Relaxed structures: P6/mmm NbAu2(10-10) on P3221 SiO2(10-10)

4 cells of NbAu2(10-10) on 2 of SiO2(10-10), with [1-213] along [0001]; the film is strained by +3.6% and −0.4% in the plane and −1.0% along its normal. The learned potential PET-MAD placed the film on the substrate, for up to three pairs of terminations. DFT then relaxed up to 6 Å on each side of the interface, with the rest of the substrate held and the rest of the film rigid, and the same atoms of each slab alone.

The strained slab of P6/mmm NbAu2(10-10) alone (24 Au and 12 Nb atoms), relaxed in r2SCAN+rVV10:
36
Lattice="0 5.3827 0 -9.748 0 0 0 0 24" pbc="T T F"
Nb -9.704 0.199 6.83
Nb -7.271 1.543 6.83
Nb -4.829 2.891 6.83
Nb -2.396 4.235 6.83
Au -4.832 0.199 7.685
Au -2.394 1.544 7.685
Au -9.705 2.89 7.685
Au -7.268 4.235 7.685
Au -8.487 0.871 9.245
Au -6.05 2.217 9.244
Au -3.613 3.562 9.245
Au -1.176 4.908 9.244
Nb -3.614 0.87 10.495
Nb -1.174 2.217 10.495
Nb -8.488 3.562 10.495
Nb -6.048 4.908 10.495
Au -8.488 0.869 11.905
Au -6.051 2.214 11.905
Au -3.614 3.56 11.905
Au -1.177 4.906 11.905
Au -4.83 0.198 13.148
Au -2.393 1.544 13.148
Au -9.704 2.889 13.148
Au -7.267 4.235 13.148
Nb -9.721 0.203 14.541
Nb -7.284 1.549 14.541
Nb -4.847 2.895 14.541
Nb -2.41 4.241 14.541
Au -4.843 0.196 15.81
Au -2.406 1.542 15.81
Au -9.717 2.887 15.81
Au -7.28 4.233 15.81
Au -8.489 0.873 17.129
Au -6.052 2.219 17.129
Au -3.615 3.565 17.129
Au -1.178 4.91 17.129

The interface (24 Au, 12 Nb, 60 O and 30 Si atoms), relaxed in r2SCAN+rVV10:
126
Lattice="0 5.3827 0 -9.748 0 0 0 0 46.08" pbc="T T F"
O -8.764 3.945 7.025
O -3.89 3.945 7.025
O -6.995 0.761 7.264
O -2.122 0.761 7.264
Si -8.28 5.165 7.814
Si -3.406 5.165 7.814
Si -5.91 1.584 8.032
Si -1.036 1.584 8.032
O -9.342 1.032 8.121
O -4.468 1.032 8.121
O -6.19 2.802 8.977
O -1.316 2.802 8.977
O -7.778 4.863 9.379
O -2.904 4.863 9.379
Si -7.112 3.586 10.074
Si -2.238 3.586 10.074
O -8.122 2.469 10.649
O -3.248 2.469 10.649
O -6.176 4.16 11.26
O -1.302 4.16 11.26
O -5.216 1.18 11.784
O -0.342 1.18 11.784
Si -8.619 1.802 12.028
Si -3.745 1.802 12.028
Si -6.179 0 12.329
Si -1.305 0 12.329
O -7.656 0.604 12.555
O -2.782 0.604 12.555
O -8.641 2.984 13.123
O -3.767 2.984 13.123
O -5.636 4.779 13.721
O -0.762 4.779 13.721
Si -9.575 3.588 14.29
Si -4.701 3.588 14.29
O -5.636 2.398 14.858
O -0.762 2.398 14.858
O -8.641 4.193 15.456
O -3.767 4.193 15.456
O -7.656 1.19 16.024
O -2.782 1.19 16.024
Si -6.179 1.794 16.25
Si -1.305 1.794 16.25
Si -8.616 0 16.55
Si -3.742 0 16.55
O -5.219 0.604 16.776
O -0.345 0.604 16.776
O -6.204 2.984 17.345
O -1.33 2.984 17.345
O -8.073 4.779 17.942
O -3.199 4.779 17.942
Si -7.138 3.588 18.511
Si -2.264 3.588 18.511
O -8.073 2.398 19.079
O -3.199 2.398 19.079
O -6.204 4.193 19.677
O -1.33 4.193 19.677
O -5.219 1.19 20.245
O -0.345 1.19 20.245
Si -8.616 1.794 20.471
Si -3.742 1.794 20.471
Si -6.179 0 20.771
Si -1.305 0 20.771
O -7.656 0.604 20.997
O -2.782 0.604 20.997
O -8.641 2.984 21.565
O -3.767 2.984 21.565
O -5.62 4.785 22.165
O -0.78 4.75 22.158
Si -9.671 3.495 22.714
Si -4.757 3.533 22.705
O -5.711 2.295 23.073
O -0.914 2.302 23.196
O -7.707 1.008 23.914
O -8.863 4.024 24.007
O -3.972 3.965 24.043
O -2.734 0.805 24.433
Si -6.32 1.665 24.416
Si -1.405 1.695 24.622
Si -8.616 0.023 24.806
O -5.274 0.628 25.106
Si -3.862 5.226 25.051
O -0.251 0.73 25.223
O -6.662 2.83 25.474
O -1.733 2.891 25.642
O -7.706 5.125 26.112
O -3.484 4.605 26.549
Si -7.369 3.634 26.69
Si -2.537 3.224 27.037
O -3.623 1.937 27.251
O -8.922 3.22 27.254
Nb -2.93 0.214 28.617
Nb -5.174 1.607 28.714
Nb -0.544 4.071 28.723
Nb -7.75 2.793 28.941
Au -0.47 1.41 29.688
Au -5.296 4.239 29.705
Au -7.732 0.138 29.767
Au -2.851 2.886 29.915
Au -4.082 0.815 31.23
Au -6.481 2.165 31.27
Au -9.013 3.501 31.273
Au -1.653 4.904 31.255
Nb -8.957 0.822 32.507
Nb -1.634 2.172 32.527
Nb -4.101 3.521 32.524
Nb -6.532 4.854 32.521
Au -4.092 0.822 33.919
Au -6.529 2.168 33.919
Au -8.966 3.513 33.919
Au -1.655 4.859 33.919
Au -7.75 0.151 35.162
Au -0.439 1.497 35.162
Au -2.876 2.843 35.162
Au -5.313 4.188 35.162
Nb -2.858 0.157 36.555
Nb -5.295 1.502 36.555
Nb -7.732 2.848 36.555
Nb -0.421 4.194 36.555
Au -7.737 0.149 37.824
Au -0.426 1.495 37.824
Au -2.863 2.84 37.824
Au -5.3 4.186 37.824
Au -4.091 0.827 39.143
Au -6.528 2.172 39.143
Au -8.965 3.518 39.143
Au -1.654 4.864 39.143

The interface (24 Au, 12 Nb, 60 O and 30 Si atoms), relaxed in r2SCAN+rVV10:
126
Lattice="0 5.3827 0 -9.748 0 0 0 0 48" pbc="T T F"
O -5.275 4.505 7.444
O -0.401 4.505 7.444
Si -4.905 3.753 8.695
Si -0.031 3.753 8.695
O -5.613 2.419 9.237
O -0.739 2.419 9.237
O -8.673 4.196 9.791
O -3.799 4.196 9.791
O -7.62 1.178 10.381
O -2.746 1.178 10.381
Si -6.153 1.794 10.627
Si -1.279 1.794 10.627
Si -8.588 5.38 10.902
Si -3.714 5.38 10.902
O -5.193 0.599 11.133
O -0.319 0.599 11.133
O -6.186 2.972 11.729
O -1.312 2.972 11.729
O -8.052 4.76 12.286
O -3.178 4.76 12.286
Si -7.129 3.579 12.889
Si -2.255 3.579 12.889
O -8.072 2.396 13.453
O -3.198 2.396 13.453
O -6.204 4.193 14.054
O -1.33 4.193 14.054
O -5.219 1.19 14.622
O -0.345 1.19 14.622
Si -8.616 1.794 14.848
Si -3.742 1.794 14.848
Si -6.179 0 15.148
Si -1.305 0 15.148
O -7.656 0.604 15.374
O -2.782 0.604 15.374
O -8.641 2.984 15.942
O -3.767 2.984 15.942
O -5.636 4.779 16.54
O -0.762 4.779 16.54
Si -9.575 3.588 17.109
Si -4.701 3.588 17.109
O -5.636 2.398 17.677
O -0.762 2.398 17.677
O -8.641 4.193 18.275
O -3.767 4.193 18.275
O -7.656 1.19 18.843
O -2.782 1.19 18.843
Si -6.179 1.794 19.069
Si -1.305 1.794 19.069
Si -8.616 0 19.369
Si -3.742 0 19.369
O -5.219 0.604 19.595
O -0.345 0.604 19.595
O -6.204 2.984 20.163
O -1.33 2.984 20.163
O -8.073 4.779 20.761
O -3.199 4.779 20.761
Si -7.138 3.588 21.33
Si -2.264 3.588 21.33
O -8.073 2.398 21.898
O -3.199 2.398 21.898
O -6.204 4.193 22.496
O -1.33 4.193 22.496
O -5.219 1.19 23.064
O -0.345 1.19 23.064
Si -8.616 1.794 23.29
Si -3.742 1.794 23.29
Si -6.177 0.005 23.577
Si -1.279 5.377 23.595
O -7.658 0.589 23.788
O -2.765 0.603 23.805
O -8.694 2.907 24.434
O -3.801 2.92 24.463
O -5.573 4.839 24.953
O -0.644 4.81 24.958
Si -9.433 3.691 25.627
Si -4.515 3.817 25.601
O -3.377 4.642 26.413
O -8.194 4.203 26.539
O -0.661 2.825 26.58
O -5.359 2.983 26.684
O -7.407 1.305 26.846
O -0.088 0.44 27.482
Si -8.235 0.077 27.562
Si -6.113 1.92 27.6
O -2.51 1.41 27.702
Si -3.517 0.129 27.782
O -5.038 0.706 27.823
Si -0.931 1.778 27.763
O -6.621 2.497 29.041
O -0.47 2.3 29.247
Au -3.062 4.007 29.532
Au -7.476 0.04 29.815
Au -0.357 4.558 30.018
Au -4.389 1.707 30.258
Nb -7.023 2.99 30.945
Nb -0.075 1.722 31.155
Nb -2.377 0.412 31.476
Nb -5.032 4.452 31.467
Au -2.425 3.079 32.375
Au -7.363 0.416 32.486
Au -0.002 4.445 32.694
Au -4.939 1.755 32.821
Au -1.257 1.141 33.942
Au -8.535 2.385 33.9
Au -3.621 5.021 33.935
Au -6.186 3.84 33.958
Nb -6.117 1.076 35.277
Nb -3.68 2.422 35.277
Nb -1.243 3.767 35.277
Nb -8.555 5.113 35.277
Au -1.238 1.075 36.61
Au -8.549 2.42 36.61
Au -6.112 3.766 36.61
Au -3.675 5.112 36.61
Au -7.336 0.398 37.883
Au -4.899 1.743 37.883
Au -2.462 3.089 37.883
Au -0.025 4.435 37.883
Nb -2.458 0.397 39.227
Nb -0.021 1.743 39.227
Nb -7.332 3.088 39.227
Nb -4.895 4.434 39.227
Au -7.328 0.393 40.577
Au -4.891 1.739 40.577
Au -2.454 3.084 40.577
Au -0.017 4.43 40.577

The strained slab of P6/mmm NbAu2(10-10) alone (24 Au and 12 Nb atoms), relaxed in r2SCAN+rVV10:
36
Lattice="0 5.3827 0 -9.748 0 0 0 0 24" pbc="T T F"
Au -7.266 0.377 6.675
Au -4.824 1.716 6.675
Au -2.39 3.066 6.675
Au -9.7 4.41 6.674
Nb -2.462 0.396 8.071
Nb -0.027 1.741 8.072
Nb -7.336 3.089 8.072
Nb -4.904 4.432 8.073
Au -7.358 0.401 9.366
Au -4.922 1.747 9.366
Au -2.485 3.093 9.366
Au -0.047 4.438 9.366
Au -1.256 1.081 10.666
Au -8.567 2.426 10.666
Au -6.13 3.772 10.667
Au -3.693 5.118 10.666
Nb -6.139 1.077 12.003
Nb -3.702 2.422 12.003
Nb -1.265 3.768 12.003
Nb -8.576 5.114 12.003
Au -1.259 1.075 13.337
Au -8.57 2.421 13.337
Au -6.133 3.767 13.337
Au -3.696 5.112 13.337
Au -7.357 0.398 14.609
Au -4.92 1.744 14.609
Au -2.483 3.09 14.609
Au -0.046 4.435 14.609
Nb -2.48 0.398 15.954
Nb -0.043 1.743 15.954
Nb -7.354 3.089 15.954
Nb -4.917 4.435 15.954
Au -7.349 0.394 17.303
Au -4.912 1.739 17.303
Au -2.475 3.085 17.303
Au -0.038 4.431 17.303
